Relaxed structures from a DFT study of N2 adsorbed on Si-terminated IrSi(011) (axes b < a < c)

They can include metastable forms and reference structures, such as a clean host or a free molecule. Learned potentials proposed many of the starting structures, and made any amorphous part.

A slab (Ir48N2Si48), relaxed in rev-vdW-DF2 with the first 48 atoms held:
98
Lattice="13.176 0 0 -5.5698 11.9409 0 0 0 25" pbc="T T F"
Si 6.923 2.416 6
Si -0.296 2.818 6
Si 2.237 5.401 6
Si 8.194 5.803 6
Si -2.449 8.386 6
Si 3.507 8.788 6
Si 6.04 11.371 6
Si -1.179 11.774 6
Ir 0.398 0.6 6.788
Ir 4.62 2.107 6.788
Ir 8.888 3.585 6.788
Ir -0.066 5.092 6.788
Ir 4.201 6.571 6.788
Ir 8.423 8.078 6.788
Ir -0.485 9.556 6.788
Ir 3.737 11.063 6.788
Ir 6.696 0.194 7.05
Ir 10.963 1.672 7.05
Ir 2.009 3.179 7.05
Ir 6.277 4.657 7.05
Ir -2.677 6.164 7.05
Ir 1.59 7.643 7.05
Ir 5.812 9.15 7.05
Ir -3.096 10.628 7.05
Si 2.703 0.961 7.837
Si 8.66 1.364 7.837
Si 11.193 3.947 7.837
Si 3.973 4.349 7.837
Si 6.506 6.932 7.837
Si -0.713 7.334 7.837
Si 1.82 9.917 7.837
Si 7.777 10.319 7.837
Si 12.434 0.724 8.916
Si 5.215 1.126 8.916
Si 7.747 3.709 8.916
Si 0.528 4.111 8.916
Si 3.061 6.694 8.916
Si 9.018 7.096 8.916
Si -1.625 9.68 8.916
Si 4.331 10.082 8.916
Ir 10.131 0.415 9.704
Ir 1.222 1.894 9.704
Ir 5.444 3.401 9.704
Ir 9.712 4.879 9.704
Ir 0.758 6.386 9.704
Ir 5.025 7.864 9.704
Ir -3.929 9.371 9.704
Ir 0.339 10.849 9.704
Ir 7.525 1.505 9.912
Ir -1.375 2.978 9.913
Ir 2.839 4.491 9.912
Ir 7.114 5.964 9.912
Ir -1.847 7.476 9.912
Ir 2.428 8.949 9.912
Ir 6.642 10.461 9.912
Ir -2.259 11.934 9.912
Si 3.515 2.275 10.749
Si 9.507 2.654 10.749
Si -1.172 5.261 10.748
Si 4.82 5.64 10.75
Si 7.318 8.245 10.75
Si 0.134 8.625 10.75
Si 2.632 11.23 10.75
Si -4.552 11.61 10.749
Si 0.125 2.167 11.884
Si 6.156 2.522 11.884
Si 8.614 5.152 11.883
Si 1.469 5.508 11.883
Si 3.928 8.137 11.884
Si -3.218 8.492 11.883
Si -0.758 11.122 11.883
Si 5.272 11.477 11.883
Ir 6.865 0.31 12.599
Ir 10.996 1.874 12.598
Ir 2.179 3.295 12.597
Ir 6.31 4.86 12.599
Ir -2.508 6.28 12.598
Ir 1.624 7.845 12.6
Ir 5.982 9.266 12.599
Ir -3.063 10.83 12.598
Ir 4.217 1.371 12.815
Ir 8.391 2.908 12.815
Ir -0.47 4.356 12.812
Ir 3.704 5.893 12.815
Ir 8.02 7.341 12.815
Ir -0.982 8.879 12.815
Ir 3.333 10.326 12.815
Ir 7.508 11.864 12.814
Si 9.117 0.669 13.42
Si 1.883 1.081 13.416
Si 4.43 3.654 13.419
Si 10.37 4.067 13.417
Si -0.257 6.639 13.419
Si 5.684 7.052 13.418
Si 8.233 9.625 13.419
Si 0.998 10.038 13.418
N 0.278 2.255 16.411
N -0.577 2.95 16.407

A slab (Ir48N2Si48), relaxed in rev-vdW-DF2 with the first 48 atoms held:
98
Lattice="13.176 0 0 -5.5698 11.9409 0 0 0 25" pbc="T T F"
Si 6.923 2.416 6
Si -0.296 2.818 6
Si 2.237 5.401 6
Si 8.194 5.803 6
Si -2.449 8.386 6
Si 3.507 8.788 6
Si 6.04 11.371 6
Si -1.179 11.774 6
Ir 0.398 0.6 6.788
Ir 4.62 2.107 6.788
Ir 8.888 3.585 6.788
Ir -0.066 5.092 6.788
Ir 4.201 6.571 6.788
Ir 8.423 8.078 6.788
Ir -0.485 9.556 6.788
Ir 3.737 11.063 6.788
Ir 6.696 0.194 7.05
Ir 10.963 1.672 7.05
Ir 2.009 3.179 7.05
Ir 6.277 4.657 7.05
Ir -2.677 6.164 7.05
Ir 1.59 7.643 7.05
Ir 5.812 9.15 7.05
Ir -3.096 10.628 7.05
Si 2.703 0.961 7.837
Si 8.66 1.364 7.837
Si 11.193 3.947 7.837
Si 3.973 4.349 7.837
Si 6.506 6.932 7.837
Si -0.713 7.334 7.837
Si 1.82 9.917 7.837
Si 7.777 10.319 7.837
Si 12.434 0.724 8.916
Si 5.215 1.126 8.916
Si 7.747 3.709 8.916
Si 0.528 4.111 8.916
Si 3.061 6.694 8.916
Si 9.018 7.096 8.916
Si -1.625 9.68 8.916
Si 4.331 10.082 8.916
Ir 10.131 0.415 9.704
Ir 1.222 1.894 9.704
Ir 5.444 3.401 9.704
Ir 9.712 4.879 9.704
Ir 0.758 6.386 9.704
Ir 5.025 7.864 9.704
Ir -3.929 9.371 9.704
Ir 0.339 10.849 9.704
Ir 7.525 1.505 9.912
Ir -1.375 2.978 9.912
Ir 2.839 4.49 9.912
Ir 7.114 5.963 9.912
Ir -1.847 7.476 9.913
Ir 2.428 8.949 9.912
Ir 6.642 10.461 9.912
Ir -2.258 11.934 9.912
Si 3.515 2.275 10.75
Si 9.507 2.654 10.75
Si -1.171 5.26 10.749
Si 4.82 5.64 10.75
Si 7.318 8.245 10.749
Si 0.135 8.625 10.748
Si 2.631 11.231 10.75
Si -4.553 11.61 10.749
Si 0.126 2.167 11.884
Si 6.155 2.522 11.884
Si 8.615 5.151 11.883
Si 1.47 5.507 11.883
Si 3.928 8.137 11.884
Si -3.217 8.492 11.884
Si -0.758 11.123 11.883
Si 5.272 11.478 11.883
Ir 6.865 0.31 12.6
Ir 10.997 1.875 12.599
Ir 2.179 3.295 12.599
Ir 6.31 4.86 12.599
Ir -2.508 6.279 12.598
Ir 1.623 7.845 12.598
Ir 5.981 9.265 12.598
Ir -3.063 10.831 12.597
Ir 4.217 1.37 12.815
Ir 8.391 2.908 12.815
Ir -0.47 4.356 12.815
Ir 3.704 5.893 12.815
Ir 8.019 7.341 12.814
Ir -0.982 8.878 12.812
Ir 3.333 10.326 12.815
Ir 7.507 11.864 12.815
Si 9.117 0.669 13.418
Si 1.881 1.081 13.419
Si 4.43 3.654 13.418
Si 10.37 4.067 13.42
Si -0.256 6.639 13.417
Si 5.684 7.052 13.419
Si 8.232 9.626 13.416
Si 0.997 10.037 13.419
N -2.234 8.141 16.408
N -3.219 8.633 16.408

A slab (Ir48N2Si48), relaxed in rev-vdW-DF2 with the first 48 atoms held:
98
Lattice="13.176 0 0 -5.5698 11.9409 0 0 0 25" pbc="T T F"
Si 6.923 2.416 6
Si -0.296 2.818 6
Si 2.237 5.401 6
Si 8.194 5.803 6
Si -2.449 8.386 6
Si 3.507 8.788 6
Si 6.04 11.371 6
Si -1.179 11.774 6
Ir 0.398 0.6 6.788
Ir 4.62 2.107 6.788
Ir 8.888 3.585 6.788
Ir -0.066 5.092 6.788
Ir 4.201 6.571 6.788
Ir 8.423 8.078 6.788
Ir -0.485 9.556 6.788
Ir 3.737 11.063 6.788
Ir 6.696 0.194 7.05
Ir 10.963 1.672 7.05
Ir 2.009 3.179 7.05
Ir 6.277 4.657 7.05
Ir -2.677 6.164 7.05
Ir 1.59 7.643 7.05
Ir 5.812 9.15 7.05
Ir -3.096 10.628 7.05
Si 2.703 0.961 7.837
Si 8.66 1.364 7.837
Si 11.193 3.947 7.837
Si 3.973 4.349 7.837
Si 6.506 6.932 7.837
Si -0.713 7.334 7.837
Si 1.82 9.917 7.837
Si 7.777 10.319 7.837
Si 12.434 0.724 8.916
Si 5.215 1.126 8.916
Si 7.747 3.709 8.916
Si 0.528 4.111 8.916
Si 3.061 6.694 8.916
Si 9.018 7.096 8.916
Si -1.625 9.68 8.916
Si 4.331 10.082 8.916
Ir 10.131 0.415 9.704
Ir 1.222 1.894 9.704
Ir 5.444 3.401 9.704
Ir 9.712 4.879 9.704
Ir 0.758 6.386 9.704
Ir 5.025 7.864 9.704
Ir -3.929 9.371 9.704
Ir 0.339 10.849 9.704
Ir 7.522 1.498 9.904
Ir -1.389 2.976 9.915
Ir 2.841 4.492 9.91
Ir 7.116 5.965 9.903
Ir -1.844 7.479 9.914
Ir 2.428 8.948 9.914
Ir 6.646 10.46 9.913
Ir -2.259 11.934 9.914
Si 3.524 2.273 10.744
Si -1.165 5.253 10.739
Si 4.826 5.642 10.741
Si 2.64 11.23 10.74
Si 9.455 2.673 10.836
Si 7.321 8.243 10.75
Si 0.138 8.625 10.753
Si -4.551 11.609 10.751
Si 0.124 2.163 11.874
Si 6.204 2.524 11.87
Si 8.625 5.132 11.887
Si 1.486 5.52 11.878
Si 3.943 8.139 11.882
Si -3.207 8.5 11.881
Si -0.748 11.123 11.879
Si 5.289 11.48 11.871
Ir 6.885 0.315 12.58
Ir 10.993 1.889 12.618
Ir 2.192 3.295 12.584
Ir 6.319 4.869 12.578
Ir -2.497 6.276 12.583
Ir 1.638 7.856 12.611
Ir 5.996 9.27 12.605
Ir -3.052 10.838 12.606
Ir 4.241 1.374 12.807
Ir -0.444 4.359 12.808
Ir 3.714 5.899 12.811
Ir 8.034 7.337 12.81
Ir -0.972 8.885 12.823
Ir 3.338 10.319 12.808
Ir 7.515 11.868 12.818
Ir 8.394 2.937 13.09
Si 9.156 0.639 13.412
Si 1.895 1.089 13.413
Si 4.44 3.659 13.389
Si 10.447 4.085 13.442
Si -0.243 6.646 13.406
Si 5.697 7.058 13.42
Si 8.246 9.625 13.418
Si 1.008 10.046 13.431
N 7.671 2.989 15.017
N 7.293 3.076 16.061

A slab (Ir48N2Si48), relaxed in rev-vdW-DF2 with the first 48 atoms held:
98
Lattice="13.176 0 0 -5.5698 11.9409 0 0 0 25" pbc="T T F"
Si 6.923 2.416 6
Si -0.296 2.818 6
Si 2.237 5.401 6
Si 8.194 5.803 6
Si -2.449 8.386 6
Si 3.507 8.788 6
Si 6.04 11.371 6
Si -1.179 11.774 6
Ir 0.398 0.6 6.788
Ir 4.62 2.107 6.788
Ir 8.888 3.585 6.788
Ir -0.066 5.092 6.788
Ir 4.201 6.571 6.788
Ir 8.423 8.078 6.788
Ir -0.485 9.556 6.788
Ir 3.737 11.063 6.788
Ir 6.696 0.194 7.05
Ir 10.963 1.672 7.05
Ir 2.009 3.179 7.05
Ir 6.277 4.657 7.05
Ir -2.677 6.164 7.05
Ir 1.59 7.643 7.05
Ir 5.812 9.15 7.05
Ir -3.096 10.628 7.05
Si 2.703 0.961 7.837
Si 8.66 1.364 7.837
Si 11.193 3.947 7.837
Si 3.973 4.349 7.837
Si 6.506 6.932 7.837
Si -0.713 7.334 7.837
Si 1.82 9.917 7.837
Si 7.777 10.319 7.837
Si 12.434 0.724 8.916
Si 5.215 1.126 8.916
Si 7.747 3.709 8.916
Si 0.528 4.111 8.916
Si 3.061 6.694 8.916
Si 9.018 7.096 8.916
Si -1.625 9.68 8.916
Si 4.331 10.082 8.916
Ir 10.131 0.415 9.704
Ir 1.222 1.894 9.704
Ir 5.444 3.401 9.704
Ir 9.712 4.879 9.704
Ir 0.758 6.386 9.704
Ir 5.025 7.864 9.704
Ir -3.929 9.371 9.704
Ir 0.339 10.849 9.704
Ir 7.525 1.505 9.912
Ir -1.375 2.979 9.912
Ir 2.839 4.491 9.912
Ir 7.114 5.963 9.912
Ir -1.847 7.476 9.912
Ir 2.428 8.949 9.912
Ir 6.642 10.461 9.913
Ir -2.258 11.934 9.912
Si 9.507 2.655 10.749
Si -1.171 5.26 10.75
Si 4.821 5.64 10.75
Si 7.318 8.245 10.749
Si 0.134 8.625 10.75
Si 2.632 11.23 10.749
Si -4.552 11.61 10.748
Si 3.515 2.275 10.75
Si 0.126 2.167 11.883
Si 6.155 2.523 11.883
Si 8.615 5.152 11.884
Si 1.469 5.508 11.884
Si 3.929 8.137 11.883
Si -3.217 8.492 11.883
Si -0.758 11.122 11.884
Si 5.272 11.478 11.884
Ir 6.865 0.31 12.598
Ir 10.996 1.876 12.597
Ir 2.178 3.295 12.6
Ir 6.31 4.86 12.599
Ir -2.507 6.28 12.599
Ir 1.624 7.846 12.599
Ir 5.981 9.265 12.598
Ir -3.063 10.831 12.598
Ir 4.217 1.371 12.815
Ir 8.391 2.909 12.815
Ir -0.47 4.356 12.815
Ir 3.705 5.894 12.815
Ir 8.02 7.341 12.815
Ir -0.982 8.879 12.815
Ir 3.333 10.326 12.814
Ir 7.508 11.864 12.812
Si 9.115 0.671 13.416
Si 1.881 1.082 13.419
Si 4.43 3.655 13.419
Si 10.371 4.067 13.419
Si -0.256 6.64 13.419
Si 5.684 7.053 13.42
Si 8.234 9.625 13.417
Si 0.998 10.038 13.419
N 6.248 11.119 16.411
N 5.261 11.607 16.409

A slab (Ir48N2Si48), relaxed in rev-vdW-DF2 with the first 48 atoms held:
98
Lattice="13.176 0 0 -5.5698 11.9409 0 0 0 25" pbc="T T F"
Si 6.923 2.416 6
Si -0.296 2.818 6
Si 2.237 5.401 6
Si 8.194 5.803 6
Si -2.449 8.386 6
Si 3.507 8.788 6
Si 6.04 11.371 6
Si -1.179 11.774 6
Ir 0.398 0.6 6.788
Ir 4.62 2.107 6.788
Ir 8.888 3.585 6.788
Ir -0.066 5.092 6.788
Ir 4.201 6.571 6.788
Ir 8.423 8.078 6.788
Ir -0.485 9.556 6.788
Ir 3.737 11.063 6.788
Ir 6.696 0.194 7.05
Ir 10.963 1.672 7.05
Ir 2.009 3.179 7.05
Ir 6.277 4.657 7.05
Ir -2.677 6.164 7.05
Ir 1.59 7.643 7.05
Ir 5.812 9.15 7.05
Ir -3.096 10.628 7.05
Si 2.703 0.961 7.837
Si 8.66 1.364 7.837
Si 11.193 3.947 7.837
Si 3.973 4.349 7.837
Si 6.506 6.932 7.837
Si -0.713 7.334 7.837
Si 1.82 9.917 7.837
Si 7.777 10.319 7.837
Si 12.434 0.724 8.916
Si 5.215 1.126 8.916
Si 7.747 3.709 8.916
Si 0.528 4.111 8.916
Si 3.061 6.694 8.916
Si 9.018 7.096 8.916
Si -1.625 9.68 8.916
Si 4.331 10.082 8.916
Ir 10.131 0.415 9.704
Ir 1.222 1.894 9.704
Ir 5.444 3.401 9.704
Ir 9.712 4.879 9.704
Ir 0.758 6.386 9.704
Ir 5.025 7.864 9.704
Ir -3.929 9.371 9.704
Ir 0.339 10.849 9.704
Ir 7.525 1.505 9.912
Ir -1.375 2.978 9.912
Ir 2.839 4.49 9.912
Ir 7.114 5.963 9.912
Ir -1.847 7.476 9.913
Ir 2.428 8.949 9.912
Ir 6.642 10.461 9.912
Ir -2.259 11.934 9.912
Si 3.515 2.275 10.749
Si 9.507 2.654 10.75
Si -1.171 5.26 10.749
Si 4.82 5.64 10.749
Si 7.318 8.245 10.748
Si 0.135 8.625 10.748
Si 2.631 11.23 10.75
Si -4.553 11.61 10.749
Si 0.125 2.166 11.884
Si 6.155 2.522 11.884
Si 8.614 5.151 11.883
Si 1.469 5.506 11.883
Si 3.928 8.136 11.883
Si -3.218 8.491 11.884
Si -0.758 11.122 11.883
Si 5.272 11.477 11.883
Ir 6.864 0.309 12.6
Ir 10.996 1.874 12.598
Ir 2.178 3.294 12.599
Ir 6.31 4.86 12.598
Ir -2.509 6.279 12.597
Ir 1.623 7.845 12.598
Ir 5.981 9.265 12.598
Ir -3.064 10.83 12.596
Ir 4.216 1.37 12.815
Ir 8.391 2.908 12.815
Ir -0.47 4.356 12.815
Ir 3.704 5.893 12.815
Ir 8.019 7.34 12.814
Ir -0.982 8.878 12.812
Ir 3.333 10.326 12.815
Ir 7.507 11.864 12.815
Si 9.116 0.669 13.418
Si 1.881 1.081 13.419
Si 4.43 3.654 13.418
Si 10.37 4.067 13.42
Si -0.256 6.639 13.417
Si 5.684 7.052 13.419
Si 8.231 9.625 13.415
Si 0.997 10.037 13.419
N -2.221 8.158 16.408
N -3.203 8.655 16.41
